Relaxed point defects in PAsB2 (Pna21)

Each is one defect in a periodic cell, named by the atoms that it adds and removes. Nearby atoms may have rearranged, and its site needn't be the most stable one. Unless it was free, the lattice is the bulk crystal's, which may come from another functional.

One interstitial P atom (As16B32P17, charge -2, atomic moments summing to 0.4 μB), loosely relaxed in r2SCAN+rVV10:
65
Lattice="-5.6627 -6.5432 5.4258 5.6627 -6.5432 5.4258 -5.6627 6.5432 5.4258" pbc="T T T"
B 0.534 -2.406 2.125
P -0.501 -0.869 2.703
B -3.328 -2.484 4.6
B -3.401 -5.689 4.732
B -0.431 -0.792 4.673
B -3.347 0.869 4.757
P 0.567 -5.879 5.349
B -0.575 -4.234 5.329
P -2.559 -4.071 5.33
P -5.231 -5.735 5.406
P 3.277 -4.112 5.395
As -5.209 -2.447 5.398
As -2.348 -0.836 5.388
P -5.185 0.807 5.382
P -2.367 2.445 5.394
As 0.501 -2.457 5.491
As -5.099 4.118 5.501
P -0.851 -4.777 7.142
B -2.779 -4.155 7.242
B 0.517 -6.066 7.289
B -5.339 -5.839 7.381
B 3.229 -4.03 7.37
B -5.215 0.763 7.356
B -2.408 2.491 7.373
B -2.306 -7.455 7.491
B 3.34 -7.451 7.473
B -5.151 -2.398 7.469
B 0.705 -2.147 7.515
B -2.276 -0.907 7.464
P -3.283 -9.026 8.132
P 2.345 -9.007 8.075
P -0.445 -7.476 8.105
As -3.453 -5.816 8.126
As 2.329 -5.732 8.114
As -6.172 -4.104 8.106
P -3.285 -2.498 8.095
P -6.089 -0.805 8.075
P -0.412 -0.705 8.1
As -3.295 0.786 8.086
As -6.136 2.443 8.166
As -0.587 -3.275 8.58
B -6.056 -0.811 10.031
B -3.254 -9.078 10.105
B -0.433 -7.306 10.069
B -3.248 -2.552 10.069
B -8.86 -2.493 10.103
B -0.401 -0.767 10.081
B -0.535 -10.698 10.197
B -3.373 -5.682 10.2
B -6.193 -4.182 10.178
B -3.294 0.823 10.151
B -0.462 -4.117 10.361
As -2.342 -7.368 10.823
P -5.221 -5.736 10.818
As -5.183 -2.503 10.808
As -2.313 -0.861 10.808
As -7.961 -0.789 10.836
P -2.371 -4.109 10.854
B -5.241 -5.715 12.78
B -2.401 -4.036 12.813
B -2.246 -7.386 12.9
B -5.159 -2.465 12.889
As -3.323 -5.727 13.52
As -6.153 -4.095 13.54
P -3.193 -8.945 13.557

One interstitial As atom (As17B32P16, charge +1), loosely relaxed in r2SCAN+rVV10:
65
Lattice="-5.6627 -6.5432 5.4258 5.6627 -6.5432 5.4258 -5.6627 6.5432 5.4258" pbc="T T T"
B 0.562 -2.338 2.07
P -0.422 -0.821 2.711
B -3.239 -2.516 4.701
B -0.395 -0.778 4.682
B -3.407 -5.652 4.803
B 2.318 -5.674 4.801
B -0.501 -4.047 4.801
B -3.322 0.849 4.808
P -5.233 -5.713 5.435
P -2.353 -4.104 5.409
P 3.296 -4.089 5.436
As 0.513 -2.416 5.447
As -2.307 -0.836 5.431
P -5.167 0.818 5.413
P -2.367 2.434 5.432
As -5.151 4.087 5.431
P 0.472 -5.579 5.476
As -5.151 -2.453 5.485
B -5.227 -5.815 7.399
B 0.484 -5.792 7.425
B -2.262 -4.172 7.367
B 3.285 -4.03 7.407
B -5.244 0.901 7.358
B -2.42 2.506 7.398
B 0.544 -8.942 7.535
B -2.29 -7.44 7.538
B 3.395 -7.429 7.516
B -4.927 -2.665 7.544
B 0.552 -2.407 7.52
B -2.262 -0.937 7.502
P -3.274 -9.007 8.14
P -0.427 -7.364 8.138
As -3.297 -5.76 8.147
P -3.061 -2.64 8.099
P -0.432 -0.829 8.146
P 2.404 -8.991 8.151
As 2.394 -5.745 8.152
As -6.126 -4.17 8.158
As -0.401 -4.127 8.156
P -6.605 -0.168 8.195
As -3.308 0.782 8.153
As -6.11 2.581 8.155
As -4.947 -1.325 9.058
B -6.436 -0.178 10.032
B -3.246 -9.068 10.112
B -0.403 -7.308 10.146
B -3.093 -2.631 10.12
B -8.892 -2.527 10.111
B -0.406 -0.764 10.114
B -0.527 -10.678 10.243
B -3.34 -5.691 10.221
B -6.196 -4.262 10.215
B -0.458 -4.172 10.222
As -2.352 -7.374 10.831
P -5.203 -5.775 10.85
P -2.282 -4.174 10.874
As -5.056 -2.74 10.909
As -8.088 -0.814 10.908
As -2.32 -0.846 10.867
B -5.305 -5.764 12.816
B -2.387 -4.029 12.844
B -2.491 -7.392 12.868
P -3.271 -9.008 13.574
As -3.435 -5.67 13.574
As -6.186 -4.083 13.586

One interstitial As atom (As17B32P16, charge +3), loosely relaxed in r2SCAN+rVV10:
65
Lattice="-5.6627 -6.5432 5.4258 5.6627 -6.5432 5.4258 -5.6627 6.5432 5.4258" pbc="T T T"
B 0.539 -2.4 2.125
P -0.444 -0.82 2.698
B 2.28 -5.614 4.74
B -3.267 -2.515 4.666
B -0.427 -0.767 4.67
B -3.353 -5.672 4.767
B -0.531 -4.146 4.777
B -3.352 0.873 4.775
P -5.187 -5.664 5.425
P 0.446 -5.734 5.377
P -2.387 -4.094 5.379
P 3.283 -4.079 5.397
As -5.194 -2.456 5.392
As 0.492 -2.459 5.388
As -2.349 -0.825 5.39
P -5.184 0.768 5.421
P -2.357 2.435 5.399
As -5.024 4.092 5.5
B 0.474 -5.882 7.33
B -2.435 -4.066 7.348
B -5.245 -5.78 7.386
B 3.25 -4.046 7.367
B -5.223 -2.4 7.446
B -5.244 0.755 7.384
B -2.404 2.511 7.369
B 0.514 -8.95 7.494
B -2.3 -7.426 7.479
B 3.365 -7.433 7.543
B 0.562 -2.392 7.463
B -2.323 -0.845 7.466
As -0.434 -4.206 8.013
P -3.391 -2.461 8.032
P -0.398 -0.725 8.02
P -3.261 -8.999 8.122
P 2.365 -9.004 8.121
P -0.455 -7.385 8.11
As -3.323 -5.752 8.114
As 2.355 -5.734 8.128
As -6.17 -4.1 8.117
P -6.135 -0.815 8.106
As -3.324 0.834 8.111
As -6.146 2.448 8.129
As -1.375 -2.427 9.406
B -3.246 -9.054 10.092
B -0.428 -7.31 10.078
B -8.846 -2.519 10.063
B -3.353 -2.543 10.109
B -6.089 -0.758 10.067
B -0.376 -0.68 10.087
B -0.536 -10.686 10.188
B -3.378 -5.726 10.176
B -6.189 -4.164 10.178
B -0.526 -4.232 10.209
As -2.34 -7.376 10.832
P -5.213 -5.723 10.805
As -7.993 -0.805 10.834
P -2.444 -4.197 10.894
As -5.249 -2.458 10.86
As -2.409 -0.702 10.926
B -5.2 -5.705 12.758
B -2.406 -4.036 12.843
B -2.309 -7.414 12.902
P -3.261 -9 13.527
As -3.313 -5.735 13.549
As -6.154 -4.082 13.545

One interstitial As atom (As17B32P16, charge -1), loosely relaxed in r2SCAN+rVV10:
65
Lattice="-5.6627 -6.5432 5.4258 5.6627 -6.5432 5.4258 -5.6627 6.5432 5.4258" pbc="T T T"
B 0.551 -2.377 2.071
P -0.433 -0.812 2.676
B -3.277 -2.469 4.647
B -0.416 -0.729 4.64
B -3.378 -5.652 4.759
B 2.307 -5.65 4.812
B -0.535 -4.121 4.829
B -3.336 0.874 4.808
P -2.43 -4.053 5.346
P -5.22 -5.71 5.413
P 0.449 -5.716 5.45
P 3.278 -4.075 5.417
As -5.204 -2.468 5.429
As 0.514 -2.402 5.356
As -2.325 -0.801 5.413
P -2.376 2.47 5.406
As -5.162 4.082 5.41
P -5.143 0.734 5.58
B -2.67 -3.855 7.219
B 0.566 -5.994 7.385
B -5.262 -5.758 7.375
B 3.223 -4.015 7.389
B 0.581 -2.126 7.355
B -2.415 2.553 7.381
B 0.533 -9.013 7.479
B -2.289 -7.399 7.484
B 3.406 -7.442 7.478
B -5.277 -2.337 7.5
B -2.341 -0.787 7.486
B -5.219 0.73 7.507
P -3.267 -8.959 8.107
P 2.381 -8.981 8.112
P -0.411 -7.499 8.11
As 2.408 -5.756 8.145
As -3.299 -5.658 8.102
As -6.185 -4.071 8.123
As -1.012 -3.012 8.071
P -3.463 -2.342 8.092
P -0.445 -0.626 8.086
P -6.191 -0.783 8.171
As -3.316 0.874 8.174
As -6.139 2.464 8.162
As -0.606 -5.074 8.664
B -3.234 -9.038 10.072
B -0.414 -7.328 10.113
B -8.917 -2.497 10.087
B -3.249 -2.502 10.071
B -6.103 -0.745 10.129
B -0.407 -0.74 10.067
B -0.537 -10.693 10.207
B -3.354 -5.633 10.193
B -6.2 -4.123 10.189
B -0.435 -4.269 10.476
As -2.345 -7.338 10.827
P -5.212 -5.68 10.807
As -5.179 -2.455 10.843
As -8.019 -0.796 10.844
As -2.328 -0.811 10.823
P -2.36 -4.083 10.88
B -5.256 -5.656 12.772
B -2.408 -4.018 12.843
B -2.341 -7.374 12.919
P -3.318 -8.971 13.537
As -3.353 -5.699 13.541
As -6.164 -4.061 13.554

One interstitial As atom (As17B32P16, charge -3), loosely relaxed in r2SCAN+rVV10:
65
Lattice="-5.6627 -6.5432 5.4258 5.6627 -6.5432 5.4258 -5.6627 6.5432 5.4258" pbc="T T T"
B 0.574 -2.389 2.075
P -0.398 -0.807 2.72
B -2.934 -2.475 4.688
B -0.327 -0.729 4.689
B -3.323 -5.631 4.816
B -0.398 -4.201 4.787
B -3.348 0.846 4.812
P 0.462 -5.795 5.414
P -5.196 -5.704 5.425
P 3.158 -4.265 5.402
P -2.196 -4.11 5.421
As 0.542 -2.46 5.433
P -5.206 0.787 5.437
P -2.402 2.462 5.417
As -5.157 4.086 5.418
As -2.225 -0.774 5.458
As -4.444 -2.985 5.882
B -5.221 -5.756 7.395
B 0.448 -5.792 7.375
B 3.267 -4.061 7.374
B -2.329 -4.014 7.421
B -5.215 0.743 7.4
B -2.412 2.509 7.386
B -2.301 -7.417 7.504
B 3.407 -7.42 7.539
B 0.555 -2.395 7.516
B -2.229 -0.869 7.548
B 0.536 -8.941 7.61
B -4.961 -2.377 7.724
P -3.249 -8.998 8.149
P -0.458 -7.311 8.121
As -3.289 -5.682 8.13
P -6.072 -0.83 8.134
As -6.09 2.45 8.149
P 2.436 -8.99 8.183
As 2.366 -5.75 8.16
As -6.13 -4.069 8.169
As -0.417 -4.105 8.17
P -0.385 -0.808 8.151
As -3.292 0.795 8.153
P -3.142 -2.438 8.292
B -0.617 -7.059 10.003
B -0.787 -11.038 10.06
B -3.212 -9.092 10.112
B -8.914 -2.518 10.082
B -6.105 -0.795 10.128
B -0.357 -0.756 10.125
B -3.411 -5.486 10.198
B -6.221 -4.141 10.249
B -3.144 -2.51 10.234
B -3.408 0.737 10.225
B -0.471 -4.17 10.253
As -0.76 -8.988 10.573
As -2.49 -7.157 10.838
P -5.197 -5.673 10.837
As -8.021 -0.84 10.85
P -2.317 -4.079 10.898
As -5.137 -2.472 10.908
As -2.275 -0.822 10.89
B -5.195 -5.797 12.797
B -2.27 -7.399 12.906
B -2.367 -4.032 12.863
P -3.249 -8.996 13.515
As -6.159 -4.16 13.534
As -3.28 -5.716 13.592

One interstitial As atom (As17B32P16, charge +2, atomic moments summing to 0.5 μB), loosely relaxed in r2SCAN+rVV10:
65
Lattice="-5.6627 -6.5432 5.4258 5.6627 -6.5432 5.4258 -5.6627 6.5432 5.4258" pbc="T T T"
B 0.542 -2.396 2.124
P -0.447 -0.815 2.693
B 2.276 -5.592 4.742
B -3.27 -2.513 4.66
B -0.436 -0.77 4.664
B -3.357 -5.669 4.763
B -0.535 -4.144 4.772
B -3.358 0.872 4.767
P -5.189 -5.66 5.43
P 0.447 -5.728 5.376
P -2.389 -4.089 5.379
P 3.286 -4.068 5.395
As -5.194 -2.46 5.394
As 0.498 -2.457 5.387
As -2.353 -0.823 5.392
P -5.187 0.754 5.412
P -2.36 2.427 5.395
As -4.983 4.082 5.508
B 0.461 -5.87 7.33
B -2.425 -4.056 7.349
B -5.241 -5.776 7.387
B 3.253 -4.04 7.363
B -5.242 0.752 7.377
B -2.403 2.512 7.366
B 0.509 -8.95 7.486
B -2.297 -7.422 7.476
B 3.362 -7.426 7.533
B -5.192 -2.4 7.454
B 0.562 -2.387 7.462
B -2.312 -0.848 7.464
As -0.443 -4.183 8.014
P -0.403 -0.731 8.025
P -3.258 -8.997 8.121
P 2.364 -9.004 8.112
P -0.452 -7.384 8.105
As -3.319 -5.746 8.117
As 2.349 -5.729 8.123
As -6.166 -4.093 8.114
P -3.35 -2.454 8.053
P -6.126 -0.818 8.104
As -3.322 0.832 8.107
As -6.15 2.446 8.121
As -1.319 -2.429 9.574
B -0.375 -0.635 10.049
B -3.24 -9.053 10.086
B -0.433 -7.323 10.075
B -3.359 -2.558 10.121
B -8.82 -2.512 10.059
B -6.086 -0.748 10.066
B -0.536 -10.683 10.186
B -3.397 -5.749 10.185
B -0.554 -4.283 10.207
B -6.2 -4.175 10.175
As -2.343 -7.384 10.831
P -5.227 -5.729 10.798
As -5.261 -2.464 10.848
As -7.982 -0.79 10.83
P -2.477 -4.227 10.892
As -2.454 -0.697 10.923
B -5.213 -5.716 12.746
B -2.413 -4.045 12.838
B -2.304 -7.416 12.9
P -3.259 -8.997 13.523
As -3.322 -5.737 13.545
As -6.151 -4.086 13.539

One interstitial As atom (As17B32P16, charge -2, atomic moments summing to 0.4 μB), loosely relaxed in r2SCAN+rVV10:
65
Lattice="-5.6627 -6.5432 5.4258 5.6627 -6.5432 5.4258 -5.6627 6.5432 5.4258" pbc="T T T"
B 0.562 -2.39 2.076
P -0.403 -0.805 2.718
B -2.942 -2.486 4.689
B -0.341 -0.728 4.686
B -3.323 -5.637 4.805
B -0.394 -4.208 4.776
B -3.349 0.846 4.803
P 0.465 -5.794 5.416
P -5.198 -5.683 5.415
P 3.145 -4.23 5.393
P -2.183 -4.125 5.413
As 0.512 -2.459 5.429
P -5.204 0.775 5.424
P -2.406 2.459 5.413
As -5.157 4.086 5.422
As -2.235 -0.774 5.456
As -4.382 -3.018 5.95
B -5.224 -5.752 7.389
B 0.455 -5.797 7.376
B 3.268 -4.052 7.371
B -2.324 -4.022 7.419
B -5.213 0.737 7.392
B -2.422 2.51 7.378
B -2.307 -7.417 7.49
B 3.406 -7.42 7.542
B 0.554 -2.393 7.509
B -2.232 -0.865 7.545
B 0.54 -8.943 7.58
B -4.949 -2.379 7.766
P -3.26 -8.994 8.137
P -0.46 -7.329 8.1
As -3.296 -5.687 8.123
P -6.071 -0.831 8.138
P -0.39 -0.808 8.15
As -3.298 0.796 8.146
As -6.09 2.444 8.141
P 2.43 -8.995 8.179
As 2.369 -5.749 8.155
As -6.129 -4.07 8.181
As -0.413 -4.106 8.168
P -3.127 -2.438 8.306
B -0.599 -7.129 9.995
B -0.771 -10.928 10.057
B -3.259 -9.071 10.106
B -8.917 -2.519 10.081
B -6.102 -0.792 10.127
B -0.363 -0.756 10.125
B -3.413 -5.51 10.194
B -0.472 -4.17 10.247
B -3.134 -2.504 10.237
B -3.407 0.752 10.22
B -6.219 -4.144 10.252
As -0.703 -8.98 10.721
As -2.498 -7.191 10.828
P -5.201 -5.678 10.839
As -8.021 -0.837 10.842
P -2.319 -4.084 10.897
As -5.133 -2.471 10.898
As -2.276 -0.813 10.898
B -5.198 -5.786 12.802
B -2.272 -7.405 12.903
B -2.366 -4.036 12.861
P -3.253 -8.995 13.519
As -6.164 -4.135 13.515
As -3.282 -5.717 13.587

One interstitial B atom (As16B33P16, charge +2, atomic moments summing to 0.6 μB), loosely relaxed in r2SCAN+rVV10:
65
Lattice="-5.6627 -6.5432 5.4258 5.6627 -6.5432 5.4258 -5.6627 6.5432 5.4258" pbc="T T T"
B 0.505 -2.405 2.111
P -0.465 -0.813 2.711
B -3.255 -2.469 4.666
B -0.425 -0.749 4.677
B -3.391 -5.711 4.772
B 2.35 -5.657 4.772
B -3.37 0.878 4.785
B -0.51 -4.133 4.858
P 0.5 -5.811 5.361
P -5.227 -5.734 5.421
P -2.475 -4.118 5.375
P 3.296 -4.079 5.418
As -5.174 -2.472 5.428
As 0.519 -2.406 5.434
As -2.337 -0.806 5.423
P -5.209 0.796 5.43
P -2.382 2.449 5.418
As -5.175 4.086 5.443
B -0.921 -4.826 6.472
B 0.327 -5.813 7.341
B -5.245 -5.785 7.392
B -2.406 -4.106 7.366
B 3.245 -4.023 7.387
B -5.235 0.745 7.412
B -2.411 2.502 7.389
B 0.521 -8.936 7.499
B -2.326 -7.449 7.511
B 3.339 -7.409 7.495
B -5.125 -2.424 7.497
B 0.583 -2.296 7.498
B -2.294 -0.886 7.495
P -3.297 -9.018 8.134
P 2.373 -8.985 8.126
P -0.484 -7.391 8.141
As 2.324 -5.707 8.129
As -6.157 -4.103 8.143
P -3.266 -2.466 8.121
P -6.099 -0.842 8.122
P -0.454 -0.782 8.139
As -3.308 0.806 8.13
As -6.168 2.433 8.15
As -3.326 -5.769 8.161
As -0.403 -3.934 8.215
B -3.242 -9.056 10.101
B -0.422 -7.318 10.111
B -8.916 -2.518 10.112
B -3.255 -2.522 10.099
B -6.097 -0.805 10.088
B -0.432 -0.768 10.112
B -0.523 -10.697 10.21
B -3.363 -5.678 10.23
B -6.197 -4.161 10.214
B -0.539 -4.17 10.284
P -5.219 -5.721 10.847
As -5.177 -2.481 10.849
As -2.344 -0.828 10.85
As -2.339 -7.364 10.856
P -2.399 -4.099 10.857
As -8.01 -0.826 10.861
B -5.251 -5.762 12.817
B -2.425 -4.039 12.839
B -2.284 -7.416 12.927
P -3.249 -8.974 13.565
As -3.33 -5.74 13.555
As -6.155 -4.079 13.564

P in place of one B atom (As16B31P17, charge +2), loosely relaxed in r2SCAN+rVV10:
64
Lattice="-5.6627 -6.5432 5.4258 5.6627 -6.5432 5.4258 -5.6627 6.5432 5.4258" pbc="T T T"
B 0.535 -2.394 2.077
P -0.445 -0.834 2.71
B -3.212 -2.508 4.66
B -0.414 -0.763 4.683
B -3.356 -5.664 4.795
B 2.302 -5.672 4.794
B -0.518 -4.139 4.792
B -3.359 0.876 4.798
As -5.177 -2.463 5.226
P -5.205 -5.73 5.416
P 0.456 -5.71 5.426
P -2.367 -4.094 5.413
P 3.271 -4.091 5.413
As 0.49 -2.453 5.432
As -2.333 -0.808 5.422
P -5.21 0.829 5.416
P -2.393 2.455 5.432
As -5.174 4.088 5.432
B -5.227 -5.812 7.386
B 0.422 -5.779 7.391
B -2.385 -4.058 7.384
B 3.213 -4.032 7.383
B -5.237 0.795 7.388
B -2.421 2.512 7.4
B 0.525 -8.935 7.503
B -2.313 -7.418 7.505
B 3.368 -7.413 7.505
P -5.131 -2.402 7.486
B 0.527 -2.391 7.504
B -2.273 -0.845 7.496
P -3.283 -8.993 8.137
P 2.395 -8.991 8.112
P -0.462 -7.348 8.113
As -3.317 -5.728 8.15
As 2.331 -5.742 8.147
As -0.466 -4.088 8.146
P -0.43 -0.81 8.137
As -3.322 0.817 8.15
As -6.146 2.479 8.144
As -6.251 -4.237 8.195
P -3.1 -2.455 8.187
P -6.211 -0.672 8.185
B -3.258 -9.052 10.109
B -0.444 -7.27 10.086
B -8.919 -2.509 10.113
B -3.231 -2.506 10.144
B -0.416 -0.763 10.11
B -6.096 -0.744 10.141
B -0.549 -10.725 10.201
B -3.358 -5.66 10.221
B -0.524 -4.142 10.22
B -6.197 -4.155 10.258
As -2.353 -7.356 10.846
As -5.173 -2.452 10.842
P -5.203 -5.73 10.855
P -2.368 -4.097 10.856
As -8.02 -0.815 10.862
As -2.33 -0.801 10.864
B -5.236 -5.777 12.822
B -2.4 -4.033 12.822
B -2.343 -7.41 12.92
As -6.162 -4.096 13.549
P -3.293 -8.991 13.568
As -3.328 -5.707 13.572

P in place of one B atom (As16B31P17, charge +1, atomic moments summing to 0.4 μB), loosely relaxed in r2SCAN+rVV10:
64
Lattice="-5.6627 -6.5432 5.4258 5.6627 -6.5432 5.4258 -5.6627 6.5432 5.4258" pbc="T T T"
B 0.536 -2.394 2.083
P -0.442 -0.842 2.708
B -3.22 -2.507 4.663
B -0.411 -0.761 4.679
B -3.356 -5.662 4.799
B 2.301 -5.671 4.793
B -0.517 -4.139 4.788
B -3.361 0.874 4.8
As -5.175 -2.459 5.287
P -5.209 -5.728 5.415
P 0.453 -5.707 5.428
P -2.364 -4.09 5.412
P 3.272 -4.093 5.415
As 0.492 -2.452 5.428
As -2.328 -0.811 5.421
P -5.214 0.826 5.415
P -2.393 2.452 5.434
As -5.171 4.089 5.432
B -5.238 -5.835 7.38
B 0.411 -5.787 7.395
B 3.199 -4.05 7.383
B -2.374 -4.05 7.382
B -5.242 0.81 7.382
B -2.422 2.52 7.403
B 0.524 -8.937 7.483
B -2.318 -7.42 7.509
B 3.37 -7.416 7.505
B 0.532 -2.392 7.504
B -2.254 -0.841 7.492
P -5.139 -2.4 7.569
P -3.286 -8.99 8.139
P 2.391 -8.993 8.108
P -0.468 -7.359 8.113
As -3.323 -5.72 8.142
As 2.321 -5.747 8.146
As -0.466 -4.095 8.144
P -0.421 -0.802 8.135
As -3.322 0.818 8.142
As -6.137 2.482 8.141
As -6.288 -4.319 8.192
P -3.06 -2.443 8.178
P -6.228 -0.612 8.184
B -3.253 -9.05 10.112
B -0.441 -7.28 10.092
B -8.915 -2.51 10.112
B -3.207 -2.504 10.13
B -0.413 -0.76 10.106
B -6.106 -0.719 10.128
B -0.545 -10.714 10.209
B -3.358 -5.658 10.219
B -6.21 -4.18 10.239
B -0.521 -4.145 10.217
As -2.352 -7.354 10.85
As -5.174 -2.453 10.797
P -5.205 -5.731 10.855
P -2.363 -4.097 10.853
As -8.019 -0.813 10.866
As -2.326 -0.802 10.861
B -5.236 -5.769 12.825
B -2.393 -4.033 12.822
B -2.345 -7.4 12.922
P -3.286 -8.994 13.564
As -3.328 -5.705 13.572
As -6.164 -4.089 13.551

As in place of one B atom (As17B31P16, charge +2), loosely relaxed in r2SCAN+rVV10:
64
Lattice="-5.6627 -6.5432 5.4258 5.6627 -6.5432 5.4258 -5.6627 6.5432 5.4258" pbc="T T T"
B 0.536 -2.394 2.08
P -0.441 -0.841 2.71
B -3.207 -2.508 4.646
B -0.412 -0.763 4.684
B -3.357 -5.661 4.799
B 2.301 -5.674 4.796
B -0.516 -4.136 4.793
B -3.361 0.873 4.801
As -5.181 -2.465 5.158
P -5.206 -5.727 5.418
P 0.456 -5.708 5.43
P -2.365 -4.091 5.413
P 3.268 -4.092 5.412
As 0.489 -2.451 5.437
As -2.332 -0.811 5.423
P -5.212 0.825 5.418
P -2.397 2.452 5.436
As -5.172 4.087 5.435
B -5.23 -5.822 7.388
B 0.423 -5.784 7.389
B -2.365 -4.062 7.386
B 3.2 -4.04 7.384
B -5.243 0.806 7.391
B -2.43 2.511 7.4
B 0.523 -8.935 7.496
B -2.32 -7.417 7.506
B 3.373 -7.412 7.504
As -5.133 -2.409 7.473
B 0.531 -2.39 7.507
B -2.255 -0.842 7.498
P -3.286 -8.993 8.141
P 2.401 -8.99 8.102
P -0.47 -7.344 8.104
As 2.322 -5.75 8.148
As -0.452 -4.094 8.148
P -0.416 -0.802 8.139
As -6.143 2.487 8.145
As -3.319 -5.723 8.152
As -6.283 -4.282 8.208
P -3.035 -2.459 8.205
P -6.245 -0.626 8.203
As -3.325 0.812 8.152
B -3.261 -9.051 10.112
B -0.45 -7.265 10.072
B -8.918 -2.51 10.116
B -0.411 -0.762 10.111
B -6.104 -0.735 10.149
B -0.555 -10.729 10.188
B -3.357 -5.658 10.223
B -0.519 -4.144 10.221
B -3.214 -2.507 10.151
B -6.203 -4.163 10.263
As -2.355 -7.356 10.848
As -5.171 -2.453 10.829
P -5.202 -5.731 10.858
P -2.362 -4.101 10.861
As -8.025 -0.813 10.868
As -2.325 -0.798 10.867
B -5.234 -5.77 12.821
B -2.395 -4.033 12.823
B -2.358 -7.398 12.924
As -6.172 -4.101 13.54
P -3.291 -8.991 13.572
As -3.337 -5.697 13.574

As in place of one B atom (As17B31P16, charge +1, atomic moments summing to 0.5 μB), loosely relaxed in r2SCAN+rVV10:
64
Lattice="-5.6627 -6.5432 5.4258 5.6627 -6.5432 5.4258 -5.6627 6.5432 5.4258" pbc="T T T"
B 0.536 -2.392 2.082
P -0.436 -0.845 2.707
B -3.213 -2.509 4.647
B -0.409 -0.761 4.679
B -3.358 -5.659 4.799
B 2.3 -5.672 4.794
B -0.514 -4.138 4.788
B -3.362 0.87 4.803
As -5.175 -2.463 5.218
P -5.209 -5.723 5.415
P 0.454 -5.706 5.433
P -2.361 -4.089 5.411
P 3.271 -4.093 5.414
As 0.491 -2.451 5.431
As -2.327 -0.814 5.422
P -5.215 0.821 5.416
P -2.4 2.451 5.439
As -5.173 4.088 5.432
B -5.239 -5.835 7.381
B 0.418 -5.794 7.394
B -2.351 -4.061 7.383
B 3.189 -4.054 7.384
B -5.248 0.816 7.386
B -2.434 2.518 7.404
B 0.523 -8.937 7.481
B -2.325 -7.42 7.51
B 3.377 -7.414 7.504
B 0.532 -2.391 7.506
B -2.239 -0.839 7.495
As -5.138 -2.412 7.553
P -3.289 -8.991 8.142
P 2.4 -8.992 8.097
P -0.475 -7.354 8.104
As 2.317 -5.755 8.147
As -3.324 -5.717 8.144
As -0.45 -4.104 8.144
P -0.411 -0.794 8.135
As -3.328 0.811 8.145
As -6.134 2.49 8.142
As -6.318 -4.352 8.212
P -2.972 -2.454 8.206
P -6.279 -0.559 8.211
B -3.256 -9.05 10.114
B -0.446 -7.278 10.077
B -8.917 -2.51 10.113
B -3.187 -2.506 10.141
B -0.409 -0.756 10.106
B -6.118 -0.711 10.14
B -0.55 -10.716 10.191
B -3.358 -5.658 10.22
B -6.217 -4.184 10.25
B -0.516 -4.149 10.216
As -5.171 -2.453 10.792
As -2.352 -7.354 10.85
P -5.204 -5.731 10.858
P -2.357 -4.102 10.859
As -8.028 -0.812 10.872
As -2.32 -0.797 10.865
B -5.237 -5.762 12.823
B -2.388 -4.034 12.822
B -2.367 -7.388 12.924
As -6.177 -4.093 13.539
P -3.289 -8.993 13.566
As -3.341 -5.696 13.571
